Relaxed structures from a DFT study of the Si vacancy at the C core of the basal 90° Shockley partial in SiC (P63mc)

They can include metastable forms and reference structures, such as a clean host or a free molecule. Learned potentials proposed many of the starting structures, and made any amorphous part.

The defect in the dipole's cell (C448Si447, charge +2), relaxed in r2SCAN:
895
Lattice="19.5527 -20.1928 -1.5565 17.7566 20.1928 1.5522 0 0 12.3107" pbc="T T T"
C 17.569 -17.964 -0.011
Si 19.36 -17.339 -0.007
C 19.447 -15.448 -0.01
Si 15.935 -14.789 -0.01
Si 21.235 -14.822 -0.012
C 15.966 -12.9 -0.01
C 21.279 -12.922 -0.015
Si 14.203 -12.266 -0.009
Si 19.508 -12.286 -0.012
Si 24.853 -12.326 -0.027
C 14.202 -10.393 -0.009
C 19.519 -10.396 -0.012
C 24.867 -10.413 -0.019
Si 12.427 -9.777 -0.008
Si 17.742 -9.763 -0.01
Si 23.085 -9.764 -0.015
Si 28.431 -9.78 -0.022
C 12.41 -7.901 -0.01
C 17.722 -7.871 -0.009
C 23.078 -7.852 -0.012
C 28.441 -7.847 -0.013
Si 8.885 -7.329 -0.019
Si 14.173 -7.276 -0.007
Si 19.492 -7.242 -0.01
Si 24.859 -7.209 -0.012
Si 30.233 -7.22 -0.02
C 8.889 -5.472 -0.031
C 14.133 -5.4 -0.005
C 19.441 -5.351 -0.009
C 24.832 -5.294 -0.006
C 30.26 -5.299 -0.022
Si 5.417 -4.787 -0.006
Si 10.629 -4.826 -0.008
Si 15.879 -4.747 -0.007
Si 21.205 -4.71 -0.011
Si 32.08 -4.699 -0.011
Si 26.621 -4.631 0.027
C 10.614 -2.96 -0.006
C 5.51 -2.878 -0.008
C 15.78 -2.856 -0.005
C 21.094 -2.813 -0.014
C 32.16 -2.789 -0.014
Si 13.995 -2.256 -0.004
Si 3.795 -2.228 0.02
Si 8.917 -2.247 0.014
Si 19.273 -2.199 -0.009
Si 24.652 -2.126 0.009
Si 30.374 -2.119 -0.028
C 13.791 -0.369 0.009
C 19.067 -0.313 -0.008
C 36.002 -0.304 -0.001
Si 11.973 0.225 0.031
C 26.569 -2.691 0.084
C 4.097 -0.341 0.055
Si 5.989 0.262 0.132
Si 27.185 0.547 0.352
Si 9.299 0.006 1.25
Si 25.072 0.539 1.415
C 8.943 1.982 1.37
C 20.221 -17.98 1.534
Si 22.026 -17.362 1.536
C 22.112 -15.468 1.527
C 16.8 -15.43 1.528
Si 23.912 -14.853 1.516
Si 18.578 -14.805 1.527
C 13.323 -12.876 1.531
C 18.619 -12.911 1.526
C 23.95 -12.946 1.515
Si 16.853 -12.277 1.528
Si 22.175 -12.297 1.522
C 11.547 -10.398 1.532
C 16.858 -10.395 1.528
C 22.19 -10.398 1.524
C 27.537 -10.429 1.515
Si 9.772 -9.792 1.532
Si 15.083 -9.77 1.53
Si 20.408 -9.763 1.527
Si 25.76 -9.768 1.52
C 9.763 -7.925 1.526
C 15.063 -7.888 1.53
C 20.393 -7.863 1.529
C 25.763 -7.843 1.526
Si 11.525 -7.303 1.531
Si 16.826 -7.254 1.53
Si 22.169 -7.231 1.527
Si 27.549 -7.203 1.53
C 6.248 -5.445 1.534
C 11.501 -5.433 1.531
C 16.775 -5.369 1.531
C 22.123 -5.334 1.529
C 27.558 -5.278 1.543
Si 8.023 -4.883 1.502
Si 13.244 -4.781 1.532
Si 18.531 -4.727 1.53
Si 23.895 -4.684 1.53
Si 29.384 -4.668 1.531
C 8.046 -3.055 1.461
C 13.171 -2.894 1.538
C 18.418 -2.832 1.53
C 23.784 -2.785 1.532
C 29.452 -2.765 1.533
Si 11.404 -2.309 1.535
Si 16.615 -2.218 1.536
Si 21.945 -2.179 1.529
Si 33.113 -2.18 1.53
C 11.125 -0.438 1.547
C 1.352 -0.316 1.547
C 16.397 -0.332 1.547
C 21.706 -0.293 1.526
C 33.348 -0.283 1.507
Si 19.902 0.33 1.533
Si 35.156 0.338 1.529
Si 29.927 0.402 1.519
C 14.383 2.171 1.534
C 19.732 2.222 1.535
C 24.917 2.386 1.55
Si 10.726 2.701 1.488
Si 5.157 2.793 1.55
Si 16.158 2.819 1.534
Si 21.472 2.871 1.536
Si 31.855 2.901 1.545
C 10.67 4.612 1.513
C 5.239 4.685 1.53
C 16.068 4.708 1.534
C 21.4 4.754 1.543
C 31.917 4.784 1.545
Si 7.054 5.262 1.488
Si 12.458 5.29 1.526
Si 17.84 5.356 1.538
Si 28.426 5.469 1.55
C 7.078 7.194 1.512
C 12.437 7.203 1.532
C 17.798 7.251 1.541
C 23.121 7.291 1.55
C 28.425 7.332 1.546
Si 10.649 7.829 1.526
Si 16.012 7.866 1.539
Si 21.343 7.895 1.545
C 10.655 9.75 1.534
C 16.006 9.761 1.542
C 21.331 9.774 1.545
C 26.644 9.791 1.546
Si 14.228 10.392 1.54
Si 19.56 10.402 1.546
Si 24.868 10.399 1.548
C 14.25 12.301 1.545
C 19.575 12.295 1.549
C 24.868 12.271 1.548
Si 16.039 12.926 1.548
C 2.893 -2.863 1.551
Si 6.366 -2.355 1.573
Si 27.659 -2.107 1.599
Si 3.164 0.304 1.564
Si 14.571 0.28 1.568
C 3.338 2.192 1.551
C 30.08 2.291 1.557
Si 26.664 3.002 1.598
C 26.666 4.853 1.573
Si 23.148 5.413 1.551
Si 26.651 7.93 1.552
Si 21.351 12.911 1.551
C 16.094 14.822 1.552
C 21.397 14.798 1.554
Si 17.89 15.449 1.556
C 18.002 17.347 1.563
Si 16.251 17.992 1.557
C 28.153 -0.243 1.717
C 6.748 -0.526 1.804
C 8.252 -0.564 2.618
Si 8.79 -2.383 2.99
Si 24.688 -2.128 3.041
C 30.797 -0.252 3.018
C 24.418 -0.24 2.999
Si 22.558 0.364 3.045
Si 7.922 2.68 2.959
C 7.95 4.607 3.009
Si 9.752 5.254 3.048
C 17.565 -17.964 3.067
Si 19.355 -17.339 3.069
C 19.445 -15.448 3.066
Si 15.945 -14.777 3.068
Si 21.233 -14.821 3.063
C 15.973 -12.893 3.068
C 21.278 -12.921 3.062
Si 14.206 -12.269 3.071
Si 19.507 -12.286 3.065
Si 24.852 -12.319 3.051
C 14.204 -10.396 3.07
C 19.519 -10.395 3.066
C 24.866 -10.409 3.059
Si 12.43 -9.782 3.069
Si 17.74 -9.764 3.068
Si 23.084 -9.762 3.063
Si 28.43 -9.778 3.058
C 12.414 -7.911 3.065
C 17.72 -7.872 3.069
C 23.078 -7.851 3.065
C 28.441 -7.846 3.07
Si 8.882 -7.335 3.067
Si 14.173 -7.278 3.068
Si 19.49 -7.243 3.067
Si 24.86 -7.21 3.065
Si 30.233 -7.22 3.072
C 8.878 -5.479 3.056
C 14.133 -5.401 3.067
C 19.439 -5.352 3.068
C 24.835 -5.296 3.066
C 30.262 -5.299 3.082
Si 5.404 -4.814 3.087
Si 10.617 -4.825 3.066
Si 15.876 -4.745 3.07
Si 21.203 -4.712 3.067
Si 32.086 -4.706 3.075
Si 26.624 -4.634 3.072
C 5.483 -2.934 3.107
C 10.569 -2.932 3.07
C 15.772 -2.851 3.073
C 21.088 -2.816 3.067
C 32.178 -2.805 3.08
C 26.576 -2.695 3.073
Si 3.775 -2.244 3.099
Si 13.98 -2.249 3.081
Si 19.27 -2.2 3.069
Si 30.406 -2.124 3.071
C 13.686 -0.368 3.119
C 3.963 -0.348 3.118
C 19.058 -0.314 3.065
C 35.998 -0.303 3.076
Si 0.503 0.322 3.093
Si 17.255 0.311 3.074
Si 32.556 0.367 3.057
C 6.049 2.123 3.069
C 11.65 2.105 3.062
C 17.076 2.204 3.07
C 22.361 2.25 3.076
C 32.702 2.257 3.079
C 27.526 2.379 3.145
Si 13.449 2.774 3.071
Si 18.83 2.846 3.071
Si 24.073 2.938 3.099
Si 34.479 2.875 3.078
Si 29.277 3.006 3.091
C 13.372 4.669 3.067
C 18.744 4.732 3.075
C 24.033 4.807 3.099
C 29.297 4.855 3.084
Si 15.156 5.33 3.073
Si 20.502 5.379 3.08
Si 31.068 5.444 3.083
Si 25.783 5.456 3.107
C 9.755 7.184 3.064
C 15.12 7.232 3.076
C 20.465 7.267 3.083
C 25.771 7.321 3.094
Si 7.976 7.84 3.057
Si 13.33 7.848 3.073
Si 18.684 7.881 3.08
Si 23.995 7.915 3.089
Si 29.309 7.931 3.086
C 13.33 9.755 3.077
C 18.673 9.768 3.082
C 23.984 9.782 3.086
Si 11.551 10.403 3.075
Si 16.898 10.398 3.081
Si 22.211 10.398 3.086
C 11.567 12.33 3.081
C 16.919 12.297 3.085
C 22.215 12.278 3.089
Si 13.365 12.942 3.082
Si 18.7 12.92 3.088
Si 23.985 12.878 3.086
C 13.41 14.845 3.086
C 18.755 14.812 3.093
Si 20.54 15.433 3.096
Si 15.22 15.463 3.09
C 15.324 17.364 3.093
Si 18.911 17.98 3.1
Si 5.75 0.242 3.172
Si 11.794 0.214 3.157
Si 27.863 0.571 3.427
Si 8.313 0.207 4.359
Si 29.98 0.544 4.488
C 8.785 2.069 4.5
C 20.215 -17.978 4.607
Si 22.016 -17.355 4.606
C 22.11 -15.463 4.601
C 16.798 -15.432 4.607
Si 18.578 -14.806 4.606
Si 23.908 -14.845 4.589
C 13.32 -12.882 4.609
C 18.619 -12.912 4.605
C 23.949 -12.941 4.591
Si 16.853 -12.277 4.607
Si 22.174 -12.295 4.599
C 11.549 -10.399 4.609
C 16.857 -10.394 4.608
C 22.19 -10.397 4.602
C 27.536 -10.427 4.595
Si 9.772 -9.797 4.611
Si 15.083 -9.769 4.608
Si 20.408 -9.761 4.604
Si 25.759 -9.766 4.599
C 9.764 -7.933 4.606
C 15.061 -7.885 4.608
C 20.394 -7.861 4.606
C 25.761 -7.841 4.605
Si 11.528 -7.314 4.601
Si 16.825 -7.254 4.607
Si 22.172 -7.228 4.605
Si 27.544 -7.194 4.609
C 6.252 -5.456 4.619
C 11.507 -5.451 4.596
C 16.774 -5.369 4.608
C 22.13 -5.329 4.605
C 27.536 -5.255 4.622
Si 8.016 -4.869 4.594
Si 13.249 -4.794 4.608
Si 18.53 -4.727 4.607
Si 23.907 -4.677 4.604
Si 29.339 -4.62 4.608
C 8.045 -3.013 4.567
C 2.885 -2.861 4.639
C 13.18 -2.912 4.612
C 18.418 -2.833 4.607
C 23.818 -2.769 4.597
C 29.337 -2.639 4.605
Si 11.411 -2.363 4.634
Si 6.366 -2.294 4.643
Si 16.617 -2.217 4.609
Si 21.958 -2.177 4.599
Si 33.124 -2.18 4.611
C 1.35 -0.316 4.647
C 16.411 -0.33 4.609
C 21.712 -0.293 4.577
C 33.352 -0.284 4.607
Si 14.596 0.285 4.617
Si 19.905 0.33 4.594
Si 35.155 0.338 4.618
Si 25.121 0.394 4.592
C 3.353 2.19 4.636
C 14.399 2.177 4.602
C 19.729 2.222 4.608
C 24.961 2.289 4.629
C 30.134 2.39 4.622
Si 10.678 2.676 4.58
Si 5.185 2.786 4.625
Si 16.166 2.824 4.607
Si 21.468 2.871 4.612
Si 31.889 2.942 4.62
C 10.65 4.606 4.595
C 5.247 4.684 4.61
C 16.073 4.712 4.61
C 21.397 4.756 4.619
C 26.663 4.841 4.649
C 31.935 4.811 4.621
Si 7.056 5.279 4.575
Si 12.45 5.287 4.603
Si 17.843 5.358 4.614
Si 23.142 5.425 4.627
Si 28.425 5.458 4.633
C 7.077 7.205 4.595
C 12.434 7.205 4.61
C 17.8 7.252 4.618
C 23.117 7.298 4.627
C 28.425 7.325 4.627
Si 10.65 7.84 4.604
Si 16.014 7.868 4.615
Si 21.34 7.897 4.623
Si 26.652 7.927 4.631
C 10.655 9.758 4.612
C 16.007 9.763 4.619
C 21.328 9.773 4.624
C 26.644 9.788 4.625
Si 14.228 10.397 4.616
Si 19.557 10.4 4.623
Si 24.867 10.395 4.625
C 14.25 12.305 4.621
C 19.57 12.29 4.627
C 24.865 12.266 4.625
Si 16.039 12.927 4.624
Si 21.344 12.903 4.629
C 16.094 14.823 4.629
C 21.385 14.785 4.635
Si 17.891 15.451 4.633
C 18.003 17.351 4.639
Si 16.25 17.992 4.633
Si 27.388 -2.078 4.666
C 6.562 -0.398 4.725
Si 3.165 0.302 4.672
Si 26.667 2.984 4.671
C 11.001 -0.534 4.827
C 26.899 -0.236 4.78
C 9.459 -0.553 5.568
Si 8.977 -2.376 6.018
C 17.568 -17.964 6.144
Si 19.358 -17.339 6.147
C 19.447 -15.448 6.145
Si 15.936 -14.79 6.145
Si 21.234 -14.821 6.142
C 15.967 -12.901 6.145
C 21.279 -12.921 6.14
Si 14.204 -12.267 6.146
Si 19.508 -12.286 6.143
Si 24.85 -12.322 6.132
C 14.203 -10.395 6.147
C 19.519 -10.395 6.143
C 24.866 -10.41 6.138
Si 12.428 -9.78 6.149
Si 17.741 -9.763 6.145
Si 23.084 -9.762 6.141
Si 28.431 -9.778 6.135
C 12.411 -7.906 6.148
C 17.721 -7.871 6.145
C 23.078 -7.851 6.144
C 28.441 -7.846 6.143
Si 8.881 -7.338 6.144
Si 14.172 -7.277 6.149
Si 19.491 -7.242 6.145
Si 24.859 -7.209 6.144
Si 30.233 -7.22 6.136
C 8.887 -5.484 6.131
C 14.132 -5.4 6.15
C 19.441 -5.351 6.144
C 24.833 -5.293 6.149
C 30.26 -5.298 6.134
Si 15.879 -4.747 6.148
Si 21.206 -4.71 6.143
Si 32.08 -4.699 6.145
C 15.78 -2.855 6.15
C 21.095 -2.813 6.139
C 32.161 -2.789 6.141
Si 19.276 -2.199 6.142
Si 30.374 -2.119 6.127
C 19.075 -0.312 6.14
C 24.259 -0.261 6.103
C 30.639 -0.222 6.082
Si 17.264 0.312 6.144
Si 22.5 0.357 6.128
Si 32.499 0.373 6.128
C 11.691 2.119 6.118
C 17.079 2.204 6.145
C 22.352 2.249 6.149
Si 7.941 2.724 6.075
Si 13.474 2.793 6.132
Si 18.834 2.845 6.149
C 7.953 4.635 6.117
C 13.384 4.684 6.142
Si 9.757 5.275 6.128
Si 15.164 5.337 6.147
C 9.757 7.197 6.142
Si 7.976 7.844 6.14
Si 13.334 7.853 6.148
Si 10.647 -4.879 6.151
Si 5.407 -4.802 6.156
Si 26.621 -4.631 6.182
C 10.654 -3.05 6.159
C 5.488 -2.914 6.17
C 26.569 -2.691 6.24
Si 13.996 -2.253 6.152
Si 3.783 -2.233 6.184
Si 24.653 -2.126 6.164
C 13.792 -0.365 6.161
C 4.037 -0.339 6.241
C 36 -0.304 6.155
Si 11.993 0.229 6.195
Si 0.488 0.325 6.172
C 6.082 2.15 6.183
C 32.692 2.258 6.157
C 27.515 2.359 6.222
Si 24.068 2.941 6.151
Si 34.476 2.872 6.159
Si 29.268 2.959 6.177
C 18.746 4.732 6.154
C 24.031 4.808 6.159
C 29.291 4.827 6.17
Si 20.504 5.379 6.158
Si 31.062 5.434 6.162
Si 25.783 5.454 6.181
C 15.124 7.237 6.153
C 20.466 7.267 6.162
C 25.771 7.32 6.171
Si 18.684 7.881 6.159
Si 23.995 7.913 6.167
Si 29.31 7.931 6.163
C 13.332 9.757 6.154
C 18.673 9.768 6.162
C 23.984 9.78 6.165
Si 11.553 10.401 6.154
Si 16.898 10.398 6.16
Si 22.21 10.397 6.164
C 11.573 12.32 6.16
C 16.917 12.297 6.164
C 22.215 12.277 6.167
Si 13.368 12.939 6.163
Si 18.698 12.92 6.167
Si 23.988 12.872 6.167
C 13.416 14.842 6.168
C 18.751 14.811 6.172
Si 20.536 15.433 6.177
Si 15.223 15.462 6.169
C 15.332 17.362 6.173
Si 18.906 17.981 6.185
Si 5.902 0.263 6.289
Si 27.185 0.547 6.507
Si 9.413 0.233 7.406
C 8.09 -2.96 7.593
Si 25.071 0.539 7.572
C 8.967 2.099 7.559
Si 10.764 2.764 7.642
C 20.217 -17.979 7.691
Si 22.019 -17.357 7.691
C 22.109 -15.465 7.683
C 16.8 -15.43 7.684
Si 23.907 -14.851 7.673
Si 18.578 -14.805 7.683
C 13.323 -12.876 7.686
C 18.619 -12.911 7.682
C 23.948 -12.945 7.673
Si 16.853 -12.277 7.683
Si 22.173 -12.297 7.679
C 11.547 -10.397 7.69
C 16.858 -10.395 7.683
C 22.19 -10.398 7.68
C 27.538 -10.429 7.674
Si 9.771 -9.79 7.691
Si 15.083 -9.77 7.686
Si 20.407 -9.763 7.682
Si 25.76 -9.768 7.677
C 9.762 -7.922 7.689
C 15.063 -7.888 7.685
C 20.393 -7.863 7.684
C 25.763 -7.844 7.682
Si 11.53 -7.312 7.695
Si 16.826 -7.255 7.685
Si 22.169 -7.231 7.683
Si 27.549 -7.203 7.687
C 6.266 -5.427 7.693
C 11.51 -5.45 7.7
C 16.778 -5.37 7.685
C 22.123 -5.334 7.684
C 27.558 -5.279 7.699
Si 8.039 -4.836 7.654
Si 13.247 -4.782 7.689
Si 18.533 -4.728 7.684
Si 23.896 -4.684 7.686
Si 29.384 -4.668 7.687
C 2.887 -2.864 7.714
C 13.175 -2.891 7.694
C 18.425 -2.834 7.683
C 23.784 -2.785 7.687
C 29.452 -2.765 7.688
Si 6.375 -2.334 7.706
Si 11.407 -2.305 7.682
Si 16.626 -2.218 7.686
Si 21.946 -2.179 7.684
Si 33.112 -2.179 7.686
C 11.171 -0.416 7.723
C 1.334 -0.315 7.716
C 16.432 -0.331 7.687
C 21.706 -0.293 7.68
C 33.347 -0.283 7.663
Si 3.132 0.31 7.728
Si 14.629 0.287 7.691
Si 19.904 0.33 7.686
Si 35.154 0.338 7.686
Si 29.927 0.402 7.674
C 3.326 2.198 7.702
C 14.404 2.178 7.676
C 19.732 2.222 7.689
C 30.08 2.291 7.713
C 24.917 2.386 7.705
Si 5.139 2.814 7.681
Si 16.172 2.826 7.684
Si 21.473 2.871 7.691
Si 31.856 2.901 7.7
C 5.234 4.7 7.683
C 10.69 4.653 7.667
C 16.075 4.714 7.688
C 21.4 4.754 7.698
C 31.917 4.784 7.7
C 26.665 4.853 7.729
Si 7.049 5.28 7.659
Si 12.474 5.312 7.679
Si 17.844 5.359 7.692
Si 23.148 5.413 7.707
Si 28.426 5.469 7.705
C 7.077 7.203 7.681
C 12.443 7.217 7.687
C 17.801 7.253 7.697
C 23.121 7.291 7.706
C 28.426 7.332 7.702
Si 10.652 7.837 7.685
Si 16.015 7.869 7.694
Si 21.343 7.895 7.702
Si 26.651 7.928 7.709
C 10.655 9.756 7.693
C 16.007 9.763 7.698
C 21.33 9.773 7.704
C 26.644 9.789 7.705
Si 14.228 10.394 7.697
Si 19.558 10.4 7.702
Si 24.867 10.395 7.705
C 14.25 12.302 7.702
C 19.572 12.292 7.705
C 24.866 12.265 7.705
Si 16.039 12.926 7.704
Si 21.347 12.905 7.706
C 16.094 14.822 7.709
C 21.389 14.789 7.713
Si 17.889 15.449 7.712
C 18 17.348 7.72
Si 16.25 17.992 7.713
Si 27.659 -2.107 7.755
Si 26.664 3.003 7.753
C 6.726 -0.497 7.93
C 28.153 -0.243 7.872
C 8.219 -0.394 8.76
Si 7.891 2.648 9.079
C 17.565 -17.964 9.223
Si 19.355 -17.338 9.227
C 19.444 -15.447 9.223
Si 15.945 -14.776 9.224
Si 21.232 -14.821 9.221
C 15.973 -12.893 9.224
C 21.277 -12.921 9.218
Si 14.206 -12.268 9.226
Si 19.506 -12.286 9.221
Si 24.853 -12.326 9.209
C 14.204 -10.396 9.226
C 19.519 -10.396 9.222
C 24.868 -10.413 9.215
Si 12.43 -9.781 9.228
Si 17.741 -9.765 9.223
Si 23.085 -9.764 9.219
Si 28.431 -9.779 9.215
C 12.416 -7.91 9.229
C 17.721 -7.872 9.224
C 23.078 -7.852 9.221
C 28.441 -7.847 9.226
Si 8.881 -7.31 9.224
Si 14.176 -7.278 9.224
Si 19.491 -7.243 9.223
Si 24.86 -7.211 9.221
Si 30.233 -7.22 9.228
C 8.877 -5.436 9.215
C 14.138 -5.401 9.223
C 19.44 -5.353 9.224
C 24.835 -5.297 9.222
C 30.261 -5.299 9.238
Si 5.415 -4.799 9.24
Si 10.621 -4.808 9.219
Si 15.883 -4.747 9.225
Si 21.204 -4.712 9.223
Si 32.085 -4.706 9.231
Si 26.623 -4.634 9.227
C 10.578 -2.912 9.216
C 15.787 -2.855 9.225
C 21.09 -2.817 9.222
C 32.177 -2.805 9.236
C 26.576 -2.695 9.229
Si 8.829 -2.289 9.151
Si 14.005 -2.25 9.229
Si 19.273 -2.201 9.224
Si 24.687 -2.128 9.197
Si 30.406 -2.124 9.226
C 13.802 -0.362 9.231
C 19.064 -0.315 9.221
C 30.796 -0.252 9.173
C 35.993 -0.302 9.236
C 24.416 -0.24 9.156
Si 11.975 0.234 9.23
Si 17.264 0.311 9.228
Si 22.555 0.363 9.202
Si 32.556 0.367 9.213
C 6.01 2.148 9.193
C 11.705 2.115 9.186
C 17.08 2.204 9.225
C 22.359 2.249 9.232
C 32.702 2.257 9.234
Si 13.491 2.79 9.216
Si 18.833 2.846 9.227
Si 34.479 2.875 9.234
Si 29.277 3.006 9.246
C 7.955 4.575 9.19
C 13.387 4.678 9.219
C 18.746 4.732 9.231
C 29.297 4.856 9.24
Si 9.754 5.245 9.203
Si 15.167 5.337 9.228
Si 20.504 5.38 9.236
Si 31.068 5.444 9.239
C 9.753 7.176 9.222
C 15.124 7.236 9.232
C 20.466 7.268 9.24
Si 7.976 7.841 9.221
Si 13.332 7.848 9.23
Si 18.685 7.882 9.237
Si 23.995 7.915 9.246
Si 29.309 7.932 9.242
C 13.33 9.755 9.236
C 18.673 9.769 9.24
C 23.985 9.783 9.244
Si 11.551 10.403 9.233
Si 16.899 10.398 9.238
Si 22.213 10.402 9.242
C 11.567 12.33 9.238
C 16.919 12.297 9.242
C 22.221 12.285 9.245
Si 13.365 12.942 9.239
Si 18.7 12.92 9.245
Si 23.995 12.888 9.243
C 13.409 14.845 9.242
Si 15.219 15.463 9.246
C 15.323 17.364 9.249
C 5.506 -2.913 9.252
Si 3.781 -2.245 9.252
C 3.966 -0.346 9.283
Si 0.494 0.324 9.256
Si 5.725 0.284 9.264
C 27.526 2.379 9.3
Si 24.072 2.938 9.256
C 24.033 4.807 9.255
Si 25.783 5.456 9.263
C 25.771 7.321 9.251
C 18.753 14.811 9.251
Si 20.538 15.432 9.253
Si 18.905 17.98 9.261
Si 27.863 0.572 9.583
C 7.991 0.333 10.159
Si 29.979 0.544 10.644
C 8.597 1.687 10.598
Si 23.908 -14.854 10.749
C 23.948 -12.948 10.748
C 27.538 -10.433 10.749
C 8.096 -2.888 10.749
C 21.709 -0.294 10.735
Si 25.12 0.394 10.748
Si 10.761 2.618 10.709
C 10.637 4.551 10.741
Si 7.056 5.256 10.738
C 20.218 -17.977 10.764
Si 22.02 -17.356 10.768
C 22.109 -15.465 10.758
C 16.798 -15.432 10.763
Si 18.577 -14.806 10.763
C 13.32 -12.881 10.765
C 18.618 -12.911 10.761
Si 16.853 -12.276 10.763
Si 22.174 -12.298 10.755
C 11.547 -10.397 10.766
C 16.858 -10.394 10.763
C 22.19 -10.399 10.758
Si 9.773 -9.79 10.763
Si 15.084 -9.768 10.764
Si 20.408 -9.762 10.76
Si 25.761 -9.769 10.754
C 9.765 -7.922 10.756
C 15.063 -7.885 10.764
C 20.395 -7.862 10.761
C 25.762 -7.843 10.76
Si 11.527 -7.298 10.76
Si 16.826 -7.255 10.763
Si 22.172 -7.229 10.76
Si 27.544 -7.194 10.765
C 6.275 -5.42 10.772
C 11.503 -5.424 10.756
C 16.777 -5.37 10.764
C 22.13 -5.329 10.761
C 27.536 -5.255 10.777
Si 8.039 -4.802 10.76
Si 13.255 -4.791 10.762
Si 18.532 -4.728 10.763
Si 23.907 -4.677 10.76
Si 29.339 -4.619 10.763
C 2.892 -2.858 10.79
C 13.192 -2.916 10.762
C 18.421 -2.834 10.764
C 23.817 -2.769 10.752
C 29.336 -2.639 10.761
Si 6.397 -2.255 10.762
Si 11.422 -2.338 10.765
Si 16.623 -2.219 10.767
Si 21.957 -2.177 10.756
Si 33.123 -2.18 10.767
Si 27.387 -2.078 10.822
C 11.371 -0.506 10.786
C 1.355 -0.315 10.803
C 6.774 -0.283 10.793
C 16.425 -0.332 10.77
C 33.35 -0.284 10.764
Si 3.171 0.307 10.834
Si 14.62 0.284 10.775
Si 19.902 0.329 10.754
Si 35.152 0.339 10.776
C 3.347 2.191 10.79
C 14.408 2.176 10.76
C 19.727 2.221 10.766
C 24.961 2.289 10.785
C 30.134 2.39 10.778
Si 5.169 2.786 10.779
Si 16.174 2.823 10.764
Si 21.467 2.871 10.769
Si 31.889 2.942 10.775
Si 26.667 2.984 10.827
C 5.242 4.679 10.766
C 16.076 4.711 10.767
C 21.397 4.755 10.775
C 26.663 4.841 10.804
C 31.935 4.812 10.776
Si 12.456 5.268 10.756
Si 17.845 5.358 10.771
Si 23.142 5.425 10.783
Si 28.425 5.459 10.788
C 7.078 7.189 10.753
C 12.428 7.189 10.764
C 17.801 7.253 10.775
C 23.117 7.299 10.783
C 28.425 7.326 10.783
Si 10.647 7.828 10.762
Si 16.015 7.868 10.772
Si 21.341 7.899 10.78
Si 26.651 7.929 10.787
C 10.655 9.75 10.769
C 16.007 9.763 10.776
C 21.33 9.778 10.781
C 26.643 9.79 10.781
Si 14.229 10.395 10.774
Si 19.559 10.402 10.779
Si 24.87 10.402 10.782
C 14.25 12.304 10.778
C 19.575 12.294 10.783
C 24.869 12.277 10.782
Si 16.039 12.927 10.781
Si 21.35 12.909 10.785
C 16.094 14.823 10.785
C 21.395 14.793 10.79
Si 17.889 15.451 10.789
C 18 17.351 10.797
Si 16.248 17.993 10.791
C 26.898 -0.236 10.935
C 30.638 -0.222 12.237
Si 7.909 2.59 12.22
C 7.959 4.554 12.246
C 24.258 -0.262 12.259
Si 0.492 0.325 12.328
Si 17.253 0.31 12.313
Si 22.5 0.357 12.284
Si 32.497 0.374 12.284
C 6.058 2.135 12.343
C 11.69 2.1 12.276
C 17.075 2.202 12.308
C 22.352 2.249 12.305
C 32.692 2.258 12.312
Si 13.478 2.784 12.29
Si 18.831 2.843 12.308
Si 24.068 2.941 12.306
Si 34.475 2.872 12.316
Si 29.268 2.959 12.332
C 13.38 4.671 12.298
C 18.744 4.73 12.31
C 24.031 4.808 12.315
C 29.291 4.827 12.325
Si 9.748 5.228 12.283
Si 15.162 5.333 12.303
Si 20.503 5.378 12.314
Si 31.061 5.434 12.317
Si 25.783 5.454 12.336
C 9.754 7.167 12.294
C 15.121 7.232 12.308
C 20.465 7.267 12.317
C 25.77 7.32 12.327
Si 7.976 7.835 12.292
Si 13.329 7.842 12.305
Si 18.684 7.881 12.315
Si 23.995 7.916 12.322
Si 29.309 7.933 12.319
C 13.331 9.749 12.309
C 18.673 9.769 12.317
C 23.986 9.784 12.32
Si 11.553 10.397 12.309
Si 16.899 10.398 12.316
Si 22.215 10.404 12.32
C 11.573 12.318 12.315
C 16.919 12.298 12.319
C 22.225 12.29 12.322
Si 13.367 12.939 12.318
Si 18.7 12.921 12.322
Si 24 12.893 12.322
C 13.415 14.841 12.323
C 18.754 14.813 12.327
Si 20.539 15.436 12.331
Si 15.222 15.461 12.325
C 15.33 17.362 12.329
Si 18.909 17.981 12.339
C 27.515 2.359 12.378
